Relaxed structures: P4/mmm TiAl(101) on P-3m1 Ba5Nb4O15(0001)

2 cells of TiAl(101) on 1 of Ba5Nb4O15(0001), with [010] along [11-20]; the film is strained by +3.1% and +1.6% in the plane and −0.8% along its normal. The learned potential PET-MAD placed the film on the substrate, for up to three pairs of terminations. DFT then relaxed up to 6 Å on each side of the interface, with the rest of the substrate held and the rest of the film rigid, and the same atoms of each slab alone.

The interface (10 Al, 10 Ba, 8 Nb, 30 O and 10 Ti atoms), relaxed in r2SCAN+rVV10:
68
Lattice="5.789 0 0 -2.8945 5.0134 0 0 0 46.08" pbc="T T F"
Ba 0.001 3.347 6.707
O 1.411 0.825 6.963
O 4.366 0.81 6.966
O 2.9 3.378 6.967
Nb 0 0.001 7.78
Ba 2.894 1.672 9.022
O -0.001 1.716 9.275
O -1.408 4.158 9.274
O 1.41 4.155 9.277
Nb 0 3.344 10.321
Ba 0 0 11.552
O 2.894 0 11.552
O -1.447 2.507 11.552
O 1.447 2.507 11.552
Nb 2.894 1.671 12.79
O 1.469 0.848 13.814
O 4.32 0.848 13.814
O 2.894 3.317 13.814
Ba 0 3.342 14.009
Nb 0 0 15.286
O 0 1.647 16.113
O -1.469 4.19 16.113
O 1.468 4.19 16.113
Ba 2.894 1.671 16.591
Ba 0 3.342 18.267
O 1.426 0.823 18.745
O 4.363 0.823 18.745
O 2.894 3.367 18.745
Nb 0 0 19.572
Ba 2.894 1.671 20.849
O 0 1.696 21.043
O -1.426 4.165 21.043
O 1.426 4.165 21.043
Nb 0 3.342 22.067
Ba 0 0 23.305
O 2.894 0 23.305
O -1.447 2.507 23.305
O 1.447 2.507 23.305
Nb 2.898 1.67 24.426
O 1.43 0.829 25.626
O 4.367 0.826 25.626
O 2.9 3.362 25.631
Ba 0.003 3.337 25.771
Nb 0.003 0.01 26.892
Ba 2.902 1.669 27.661
O 0.005 1.589 28.081
O -1.495 4.236 28.098
O 1.508 4.224 28.09
Al 0.007 1.738 29.965
Ti -1.444 4.155 30.001
Ti 1.459 4.159 29.998
Al 2.899 1.782 30.522
Al 0.003 3.315 32.394
Ti 1.415 0.835 32.455
Ti 4.373 0.834 32.456
Al 2.897 3.365 32.509
Ti 1.454 2.425 34.744
Ti 4.349 2.425 34.744
Al 0.005 4.931 34.746
Al 2.899 4.931 34.746
Al 0.004 1.544 37.03
Al 2.899 1.544 37.03
Ti -1.442 4.053 37.011
Ti 1.453 4.053 37.011
Ti 1.452 0.655 39.248
Ti 4.347 0.655 39.248
Al 0.005 3.143 39.367
Al 2.9 3.143 39.367

The strained slab of P4/mmm TiAl(101) alone (10 Al and 10 Ti atoms), relaxed in r2SCAN+rVV10:
20
Lattice="5.789 0 0 -2.8945 5.0134 0 0 0 22.4" pbc="T T F"
Al -0.011 1.773 6.586
Al 2.883 1.773 6.586
Ti -1.458 4.258 6.694
Ti 1.437 4.258 6.694
Ti 1.437 0.842 8.909
Ti 4.332 0.842 8.91
Al -0.009 3.344 8.902
Al 2.886 3.344 8.902
Ti 1.443 2.445 11.195
Ti 4.338 2.445 11.195
Al -0.006 4.952 11.197
Al 2.888 4.952 11.197
Al -0.007 1.564 13.481
Al 2.888 1.564 13.481
Ti -1.453 4.074 13.462
Ti 1.442 4.074 13.462
Ti 1.441 0.675 15.699
Ti 4.336 0.675 15.699
Al -0.006 3.163 15.818
Al 2.889 3.163 15.818
